Relaxed surfaces of Ti2V5W5Cd6 (P4mm)

Miller indices refer to the conventional cell with roughly a = 3.1 Å, c = 32.0 Å. A slab's termination, or an adsorbate's site, needn't be the most stable one. Unless it was free, the lattice is the bulk crystal's, which may come from another functional.

A (001) slab (6 Cd, 2 Ti, 5 V and 5 W atoms), relaxed in r2SCAN with the first 14 atoms held:
18
Lattice="3.0922 0 0 0 3.0922 0 0 0 44.3677" pbc="T T F"
Ti 0 0 11.586
V 1.546 1.546 13.117
W 0 0 14.585
V 1.546 1.546 16.148
W 0 0 17.664
V 1.546 1.546 19.184
W 0 0 20.728
W 1.546 1.546 22.311
V 0 0 23.84
W 1.546 1.546 25.397
V 0 0 26.867
Ti 1.546 1.546 28.402
Cd 0 0 30.457
Cd 1.546 1.546 32.618
Cd 0 0 7.434
Cd 1.546 1.546 9.568
Cd 0 0 34.809
Cd 1.546 1.546 37.124

A (113) slab (30 Cd, 10 Ti, 25 V and 25 W atoms), relaxed in r2SCAN with the first 40 atoms held:
90
Lattice="4.3731 0 0 2.1866 32.4852 0 0 0 28.4043" pbc="T T F"
V 2.187 5.729 11.897
Cd 2.187 17.212 12.032
Cd 2.187 28.319 12.089
W 4.373 7.242 12.209
W 2.187 8.792 12.529
Cd 4.373 19.328 12.468
Ti 4.373 30.332 12.504
V 4.373 10.289 12.837
V 2.187 31.832 12.814
Cd 2.187 21.471 12.91
W 2.187 0.784 13.11
W 2.187 11.815 13.152
V 4.373 2.314 13.425
V 4.373 13.254 13.449
Cd 4.373 23.618 13.353
W 2.187 3.799 13.732
Ti 2.187 14.757 13.758
Cd 2.187 25.761 13.795
V 4.373 5.288 14.039
Cd 4.373 16.77 14.173
Cd 4.373 27.877 14.231
W 2.187 6.8 14.35
Cd 2.187 18.887 14.61
Ti 2.187 29.891 14.646
W 4.373 8.351 14.67
V 2.187 9.848 14.979
V 4.373 31.39 14.955
Cd 4.373 21.029 15.052
W 4.373 0.343 15.252
W 4.373 11.373 15.293
Cd 2.187 23.176 15.494
V 2.187 1.873 15.567
V 2.187 12.813 15.59
W 4.373 3.358 15.873
Ti 4.373 14.316 15.9
Cd 4.373 25.319 15.936
V 2.187 4.846 16.18
Cd 2.187 16.329 16.315
Cd 2.187 27.436 16.372
W 4.373 6.359 16.492
Cd 4.373 26.969 7.61
Cd 2.187 29.099 7.898
Ti 4.373 31.276 8.394
V 4.373 0.374 8.727
W 2.187 1.725 8.937
Cd 4.373 24.223 8.976
V 4.373 3.244 9.283
W 2.187 4.728 9.513
Cd 2.187 26.305 9.474
V 4.373 6.176 9.851
Cd 4.373 28.718 10.017
W 2.187 7.693 10.106
Ti 2.187 30.77 10.338
W 4.373 9.204 10.402
Cd 4.373 21.718 10.703
V 4.373 32.295 10.708
V 2.187 10.669 10.781
W 4.373 1.27 11.015
Cd 2.187 23.789 11.049
W 4.373 12.192 11.059
V 2.187 2.781 11.308
V 2.187 13.538 11.402
W 4.373 4.266 11.614
Ti 4.373 15.075 11.678
Cd 4.373 26.109 11.655
Ti 4.373 29.57 16.724
W 2.187 7.878 16.813
Cd 4.373 18.54 16.75
V 2.187 31.106 17.006
V 4.373 9.376 17.114
W 4.373 32.446 17.336
W 2.187 10.88 17.392
Cd 2.187 20.856 17.353
V 4.373 1.499 17.615
V 4.373 12.343 17.697
Cd 4.373 22.93 17.704
W 2.187 2.951 17.975
Ti 2.187 13.877 18.064
V 4.373 4.418 18.229
Cd 4.373 15.933 18.386
W 2.187 5.907 18.605
W 4.373 7.413 18.926
Cd 2.187 18.345 18.931
V 2.187 8.92 19.15
Cd 4.373 20.427 19.432
W 4.373 10.424 19.482
V 2.187 11.79 19.675
Ti 4.373 13.372 20.007
Cd 2.187 15.547 20.506
Cd 4.373 17.68 20.795

A (103) slab (24 Cd, 8 Ti, 20 V and 20 W atoms), relaxed in r2SCAN with the first 40 atoms held:
72
Lattice="3.0922 0 0 0 33.1408 0 0 0 29.8371" pbc="T T F"
Cd 1.546 20.677 11.773
W 1.546 9.917 11.856
W 0 5.022 12.04
Cd 0 27.415 12.127
V 1.546 0.225 12.251
W 1.546 12.879 12.72
Cd 0 18.17 12.652
W 0 7.964 12.898
Cd 1.546 24.882 12.999
V 1.546 3.134 13.1
Ti 0 31.463 13.307
Ti 1.546 15.764 13.561
V 0 10.951 13.769
V 1.546 6.049 13.95
Cd 0 22.345 13.87
W 0 1.201 14.147
Cd 1.546 29.057 14.216
V 0 13.858 14.616
Cd 1.546 19.812 14.741
W 1.546 9.051 14.825
W 0 4.157 15.008
Cd 0 26.55 15.096
V 1.546 32.5 15.22
Cd 0 17.304 15.621
W 1.546 12.014 15.689
W 0 7.098 15.866
Cd 1.546 24.016 15.967
V 1.546 2.268 16.068
Ti 0 30.598 16.276
Ti 1.546 14.898 16.53
V 0 10.086 16.737
Cd 0 21.479 16.838
V 1.546 5.183 16.918
W 0 0.336 17.115
Cd 1.546 28.191 17.185
V 0 12.992 17.585
Cd 1.546 18.946 17.71
W 1.546 8.186 17.794
W 0 3.291 17.977
Cd 0 25.684 18.064
Ti 0 0.129 7.603
Cd 1.546 30.713 8.133
W 0 2.934 8.458
Cd 0 28.193 8.932
W 0 6.189 9.206
V 1.546 1.157 9.352
Cd 1.546 25.701 9.842
W 0 8.598 9.907
V 1.546 4.056 10.133
Ti 0 32.31 10.304
Cd 0 23.175 10.709
V 0 11.738 11.002
V 1.546 6.92 11.061
W 0 2.111 11.229
Cd 1.546 29.89 11.203
V 0 14.632 11.818
V 1.546 31.738 18.026
W 1.546 11.144 18.607
Cd 0 16.446 18.641
V 1.546 1.436 18.859
W 0 6.248 18.924
Cd 1.546 23.165 19.13
V 0 9.252 19.614
Ti 1.546 14.023 19.557
V 1.546 4.368 19.695
Cd 0 20.618 20
V 0 12.044 20.483
W 1.546 7.692 20.8
Cd 1.546 18.101 20.911
W 1.546 10.13 21.536
Cd 0 15.565 21.736
Ti 1.546 12.971 22.233

A (102) slab (24 Cd, 8 Ti, 20 V and 20 W atoms), relaxed in r2SCAN with the first 30 atoms held:
72
Lattice="3.0922 0 0 0 32.4115 0 0 0 28.5725" pbc="T T F"
Cd 0 22.847 11.801
W 0 8.438 12.15
Ti 1.546 16.266 12.096
V 1.546 0.672 12.215
Cd 0 27.147 12.636
V 0 11.493 12.744
V 1.546 3.647 12.793
Cd 1.546 20.405 12.901
V 0 14.465 13.321
V 1.546 6.628 13.373
Ti 0 31.286 13.441
Cd 1.546 24.704 13.736
W 0 1.818 14.013
W 1.546 9.697 13.97
Cd 0 17.989 14.006
W 0 4.84 14.601
W 1.546 12.727 14.558
Cd 1.546 28.973 14.566
Cd 0 22.257 14.836
Ti 1.546 15.676 15.132
W 0 7.848 15.185
V 1.546 0.082 15.251
Cd 0 26.557 15.672
V 1.546 3.057 15.829
V 0 10.903 15.779
Cd 1.546 19.815 15.936
V 1.546 6.037 16.408
V 0 13.875 16.357
Ti 0 30.696 16.476
Cd 1.546 24.114 16.772
Ti 0 0.751 7.303
W 0 3.149 8.146
Cd 1.546 30.768 8.052
W 0 6.302 8.612
Cd 0 23.379 8.929
W 0 8.755 9.086
Cd 1.546 25.929 9.083
V 1.546 1.354 9.239
Cd 0 28.457 9.161
Cd 1.546 20.875 9.713
V 1.546 4.323 9.773
V 0 12.01 9.879
V 1.546 7.223 10.417
Ti 0 31.872 10.376
V 0 14.98 10.47
Cd 0 18.361 10.59
W 1.546 10.272 10.867
W 0 2.456 11.006
W 1.546 13.298 11.502
Cd 1.546 29.554 11.516
W 0 5.437 11.573
W 1.546 9.077 16.994
W 0 1.233 17.065
Cd 0 17.393 17.061
W 1.546 12.121 17.56
W 0 4.264 17.655
Cd 1.546 28.587 17.978
V 1.546 31.981 18.113
Ti 1.546 15.074 18.224
W 0 7.27 18.308
V 1.546 2.495 18.691
V 0 10.313 18.712
Cd 0 26.059 18.857
V 1.546 5.488 19.267
V 0 13.172 19.344
Cd 1.546 18.433 19.437
Cd 0 20.968 19.487
Cd 1.546 23.529 19.629
W 1.546 8.847 20.029
W 1.546 11.316 20.606
Cd 0 16.125 20.569
Ti 1.546 13.739 21.293

A (112) slab (30 Cd, 10 Ti, 25 V and 25 W atoms), relaxed in r2SCAN with the first 38 atoms held:
90
Lattice="4.3731 0 0 0 32.1151 0 0 0 27.1407" pbc="T T F"
V 2.187 6.391 11.443
Cd 2.187 22.165 11.404
W 0 7.921 11.653
Cd 0 24.337 11.702
W 2.187 9.489 11.869
Cd 2.187 26.504 12
V 0 11.003 12.077
W 2.187 12.546 12.289
Cd 0 28.645 12.295
V 0 14.003 12.489
Ti 2.187 30.682 12.574
Ti 2.187 15.523 12.698
V 0 0.083 12.783
W 2.187 1.537 12.983
Cd 0 17.559 12.978
V 0 3.085 13.196
Cd 2.187 19.7 13.272
W 2.187 4.587 13.402
V 0 6.093 13.609
Cd 0 21.867 13.57
W 2.187 7.623 13.819
Cd 2.187 24.039 13.869
W 0 9.191 14.035
V 2.187 10.706 14.243
Cd 0 26.207 14.167
W 0 12.248 14.455
Cd 2.187 28.347 14.461
V 2.187 13.705 14.655
Ti 0 30.384 14.741
Ti 0 15.225 14.864
V 2.187 31.901 14.949
W 0 1.24 15.149
Cd 2.187 17.261 15.144
V 2.187 2.787 15.362
Cd 0 19.402 15.438
W 0 4.29 15.568
Cd 2.187 21.57 15.736
V 2.187 5.795 15.775
Cd 0 24.985 7.603
Cd 2.187 27.133 7.633
Cd 0 29.26 7.916
Ti 2.187 31.427 8.337
V 0 0.853 8.614
W 2.187 2.211 8.753
V 0 3.749 8.999
W 2.187 5.232 9.129
Cd 0 22.332 9.182
V 0 6.703 9.372
W 2.187 8.23 9.523
Cd 2.187 24.438 9.454
W 0 9.758 9.72
V 2.187 11.244 10
Cd 0 26.837 9.95
Cd 2.187 28.992 10.093
W 0 12.781 10.174
V 2.187 14.152 10.43
Ti 0 30.989 10.352
V 2.187 0.398 10.638
Ti 0 15.692 10.588
Cd 0 19.805 10.642
Cd 2.187 17.748 10.72
W 0 1.88 10.855
V 2.187 3.409 11.053
W 0 4.912 11.259
W 0 7.314 15.997
W 2.187 8.858 16.206
V 0 10.375 16.405
Cd 0 23.933 16.411
Cd 2.187 26.061 16.499
W 2.187 11.895 16.582
Cd 0 28.139 16.691
V 0 13.379 16.792
Ti 2.187 30.219 16.847
V 0 31.763 17.012
Ti 2.187 14.926 17.057
W 2.187 1.006 17.251
Cd 0 16.959 17.255
V 0 2.555 17.431
W 2.187 4.026 17.695
Cd 2.187 19.381 17.714
V 0 5.503 17.857
Cd 0 21.46 17.967
W 2.187 7.013 18.13
W 0 8.538 18.348
V 2.187 10.051 18.467
W 0 11.577 18.695
V 2.187 12.953 18.801
Ti 0 14.529 19.054
Cd 2.187 16.681 19.434
Cd 0 18.788 19.592

A (111) slab (30 Cd, 10 Ti, 25 V and 25 W atoms), relaxed in r2SCAN with the first 34 atoms held:
90
Lattice="4.3731 0 0 2.1866 31.891 0 0 0 25.4967" pbc="T T F"
W 4.373 10.305 10.726
V 2.187 11.83 10.831
W 4.373 13.384 10.937
V 2.187 14.851 11.038
Ti 4.373 16.381 11.143
Cd 2.187 18.432 11.284
Cd 4.373 20.588 11.433
Cd 2.187 22.77 11.583
Cd 4.373 24.957 11.733
Cd 2.187 27.14 11.883
Cd 4.373 29.296 12.031
Ti 2.187 31.347 12.172
V 2.187 0.983 12.277
W 4.373 2.448 12.378
V 2.187 4.006 12.485
W 4.373 5.519 12.589
V 2.187 7.036 12.693
W 4.373 8.576 12.799
W 2.187 10.156 12.907
V 4.373 11.68 13.012
W 2.187 13.234 13.119
V 4.373 14.701 13.22
Ti 2.187 16.231 13.325
Cd 4.373 18.282 13.466
Cd 2.187 20.438 13.614
Cd 4.373 22.621 13.764
Cd 2.187 24.807 13.914
Cd 4.373 26.99 14.064
Cd 2.187 29.146 14.212
Ti 4.373 31.197 14.353
V 4.373 0.833 14.458
W 2.187 2.298 14.559
V 4.373 3.856 14.666
W 2.187 5.369 14.77
Cd 2.187 27.407 7.545
Cd 4.373 25.333 7.601
Cd 4.373 29.604 7.642
Ti 2.187 31.812 7.904
V 2.187 1.483 8.066
W 4.373 2.847 8.113
V 2.187 4.399 8.255
W 4.373 5.888 8.284
V 2.187 7.369 8.42
W 4.373 8.9 8.463
W 2.187 10.44 8.556
V 4.373 11.933 8.742
W 2.187 13.477 8.817
Cd 4.373 22.595 8.894
V 4.373 14.857 8.975
Ti 2.187 16.402 9.03
Cd 4.373 18.474 9.028
Cd 2.187 20.539 9.049
Cd 2.187 24.725 9.43
Cd 4.373 27.306 9.826
Cd 2.187 29.477 9.813
Ti 4.373 31.512 9.933
V 4.373 1.162 10.117
W 2.187 2.655 10.233
V 4.373 4.194 10.327
W 2.187 5.712 10.43
V 4.373 7.211 10.514
W 2.187 8.747 10.607
V 4.373 6.875 14.878
W 2.187 8.41 14.992
W 4.373 9.965 15.096
V 2.187 11.493 15.19
W 4.373 13.023 15.268
V 2.187 14.519 15.382
Ti 4.373 16.065 15.56
Cd 2.187 18.104 15.682
Cd 4.373 20.274 15.669
Cd 2.187 22.863 16.072
Cd 2.187 27.042 16.449
V 2.187 0.831 16.526
Cd 4.373 29.104 16.466
Ti 2.187 31.174 16.467
Cd 4.373 24.988 16.611
W 4.373 2.203 16.672
V 2.187 3.762 16.746
W 4.373 5.243 16.913
V 2.187 6.731 16.973
W 4.373 8.251 17.141
W 2.187 9.79 17.256
V 4.373 11.3 17.272
W 2.187 12.835 17.4
V 4.373 14.211 17.429
Ti 2.187 15.769 17.591
Cd 4.373 17.973 17.854
Cd 2.187 20.171 17.95
Cd 4.373 22.243 17.895

A (110) slab (30 Cd, 10 Ti, 25 V and 25 W atoms), relaxed in r2SCAN:
90
Lattice="4.3731 0 0 0 31.816 0 0 0 23.4862" pbc="T T F"
Cd 0 27.917 6.875
Cd 2.187 29.972 7.037
Cd 2.187 25.739 7.241
Ti 0 0.224 7.287
W 0 3.089 7.443
W 0 6.1 7.417
V 2.187 7.582 7.449
W 0 9.103 7.381
W 2.187 10.645 7.375
Cd 0 18.885 7.437
Cd 2.187 21.167 7.422
Cd 0 23.469 7.433
V 2.187 1.727 7.462
V 2.187 4.627 7.488
V 0 12.151 7.47
W 2.187 13.696 7.454
V 0 15.077 7.549
Ti 2.187 16.652 7.528
Cd 2.187 27.919 9.431
Cd 0 29.911 9.394
Ti 2.187 31.807 9.403
V 0 1.51 9.539
W 2.187 9.102 9.539
W 0 10.652 9.544
Cd 0 25.811 9.509
W 2.187 3.007 9.582
V 0 4.551 9.58
W 2.187 6.069 9.575
V 0 7.568 9.554
V 2.187 12.18 9.557
W 0 13.705 9.592
V 2.187 15.198 9.595
Ti 0 16.786 9.553
Cd 2.187 18.921 9.58
Cd 0 21.221 9.64
Cd 2.187 23.53 9.604
V 2.187 1.448 11.743
W 0 2.946 11.743
V 2.187 4.528 11.743
W 0 6.042 11.743
V 2.187 7.553 11.743
W 0 9.09 11.743
W 2.187 10.662 11.743
V 0 12.182 11.743
W 2.187 13.733 11.743
V 0 15.229 11.743
Ti 2.187 16.78 11.743
Cd 0 18.911 11.743
Cd 2.187 21.205 11.743
Cd 0 23.565 11.743
Cd 2.187 25.796 11.743
Cd 0 27.945 11.743
Cd 2.187 29.949 11.743
Ti 0 31.81 11.743
Cd 0 21.221 13.846
V 0 1.51 13.947
W 2.187 3.007 13.904
V 0 4.551 13.906
W 2.187 6.069 13.911
V 0 7.568 13.932
W 2.187 9.102 13.947
W 0 10.652 13.942
V 2.187 12.18 13.929
W 0 13.705 13.894
V 2.187 15.198 13.891
Ti 0 16.786 13.933
Cd 2.187 18.921 13.907
Cd 2.187 23.53 13.883
Cd 0 25.811 13.977
Cd 2.187 27.919 14.055
Cd 0 29.911 14.092
Ti 2.187 31.807 14.083
V 0 15.077 15.937
V 2.187 1.727 16.024
W 0 3.089 16.044
V 2.187 4.627 15.998
V 2.187 7.582 16.037
V 0 12.151 16.017
W 2.187 13.696 16.032
Ti 2.187 16.652 15.959
Cd 0 18.885 16.049
W 0 6.1 16.069
W 0 9.103 16.105
W 2.187 10.645 16.111
Cd 2.187 21.167 16.065
Cd 0 23.469 16.053
Ti 0 0.224 16.199
Cd 2.187 25.739 16.245
Cd 2.187 29.972 16.449
Cd 0 27.917 16.612

A (101) slab (24 Cd, 8 Ti, 20 V and 20 W atoms), relaxed in r2SCAN with the first 28 atoms held:
72
Lattice="3.0922 0 0 0 31.9659 0 0 0 27.1387" pbc="T T F"
W 0 8.855 11.332
Cd 1.546 25.198 11.367
V 0 11.952 11.633
Cd 1.546 29.527 11.788
V 0 14.965 11.926
V 1.546 1.131 12.135
Cd 0 18.539 12.273
V 1.546 4.146 12.428
V 1.546 7.169 12.722
Cd 0 22.867 12.694
W 1.546 10.281 13.024
Cd 0 27.226 13.118
W 1.546 13.353 13.323
Ti 0 31.423 13.525
Ti 1.546 16.343 13.613
W 0 2.442 13.816
Cd 1.546 20.54 14.021
W 0 5.506 14.113
W 0 8.556 14.41
Cd 1.546 24.899 14.445
V 0 11.653 14.711
Cd 1.546 29.227 14.866
V 0 14.666 15.004
V 1.546 0.831 15.212
Cd 0 18.239 15.351
V 1.546 3.847 15.506
V 1.546 6.869 15.799
Cd 0 22.568 15.772
Ti 0 0.955 7.166
W 0 3.548 7.774
W 0 6.186 7.901
Cd 1.546 20.975 8.013
Cd 1.546 30.635 8.059
W 0 8.737 8.288
Cd 0 23.513 8.286
Cd 1.546 26.039 8.559
V 0 12.211 8.742
Cd 0 18.504 8.811
V 0 15.208 9.047
V 1.546 1.647 9.052
V 1.546 4.58 9.446
Cd 0 28.442 9.359
V 1.546 7.441 9.719
W 1.546 10.528 9.858
W 1.546 13.62 10.23
Ti 0 31.777 10.369
Ti 1.546 16.655 10.542
W 0 2.796 10.753
Cd 1.546 20.838 10.928
W 0 5.824 11.094
W 1.546 9.946 16.09
Cd 0 26.931 16.214
W 1.546 13.024 16.371
Ti 0 31.084 16.602
Ti 1.546 16.021 16.761
W 0 2.137 16.907
W 0 5.21 17.207
W 0 8.261 17.567
V 0 11.325 17.685
Cd 1.546 19.327 17.777
V 1.546 0.564 18.103
V 0 14.219 18.056
Cd 1.546 29.225 18.32
V 1.546 3.541 18.403
Cd 0 21.725 18.578
V 1.546 6.578 18.695
Cd 1.546 24.238 18.878
W 1.546 9.964 19.132
Cd 0 17.147 19.071
Cd 0 26.765 19.129
W 1.546 12.464 19.488
Ti 1.546 14.883 20.004

A (101) slab (24 Cd, 8 Ti, 20 V and 20 W atoms), relaxed in r2SCAN with the first 26 atoms held:
72
Lattice="3.0922 0 0 0 31.9659 0 0 0 26.7485" pbc="T T F"
W 0 2.442 11.239
Cd 1.546 20.54 11.445
W 0 5.506 11.537
W 0 8.556 11.833
Cd 1.546 24.899 11.868
V 0 11.653 12.134
Cd 1.546 29.227 12.289
V 0 14.666 12.427
V 1.546 0.831 12.636
Cd 0 18.239 12.775
V 1.546 3.847 12.929
V 1.546 6.869 13.223
Cd 0 22.568 13.195
W 1.546 9.982 13.525
Cd 0 26.927 13.619
W 1.546 13.053 13.824
Ti 0 31.124 14.027
Ti 1.546 16.044 14.115
W 0 2.143 14.317
Cd 1.546 20.241 14.523
W 0 5.207 14.615
W 0 8.257 14.911
Cd 1.546 24.6 14.946
V 0 11.354 15.212
Cd 1.546 28.928 15.367
V 0 14.367 15.505
Cd 0 27.967 7.322
W 1.546 10.705 7.471
W 1.546 13.31 7.705
Ti 0 0.244 7.753
Ti 1.546 16.22 8.022
W 0 2.721 8.317
Cd 1.546 20.746 8.415
Cd 0 23.212 8.501
Cd 1.546 25.691 8.488
W 0 5.937 8.666
W 0 8.897 8.657
Cd 1.546 29.94 8.876
V 0 11.882 9.147
V 0 14.809 9.375
Cd 0 18.438 9.4
V 1.546 1.127 9.577
V 1.546 4.184 9.86
V 1.546 7.218 10.114
W 1.546 10.243 10.443
Cd 0 27.4 10.494
W 1.546 13.305 10.783
Ti 0 31.398 10.944
Ti 1.546 16.349 10.981
V 1.546 0.552 15.695
V 1.546 3.56 15.968
Cd 0 18.068 15.965
Cd 0 22.239 16.223
V 1.546 6.582 16.276
W 1.546 9.673 16.654
W 1.546 12.741 16.909
Ti 1.546 15.782 17.139
Ti 0 30.824 17.08
W 0 1.883 17.386
Cd 0 26.976 17.426
W 0 4.955 17.676
W 0 7.94 18.031
V 0 11.056 18.115
Cd 1.546 24.431 18.11
V 0 14.089 18.359
Cd 1.546 19.525 18.487
V 1.546 0.31 18.57
V 1.546 3.321 18.867
Cd 1.546 29.174 18.886
Cd 0 22.027 19.149
V 1.546 6.352 19.185
Cd 0 17.037 19.251
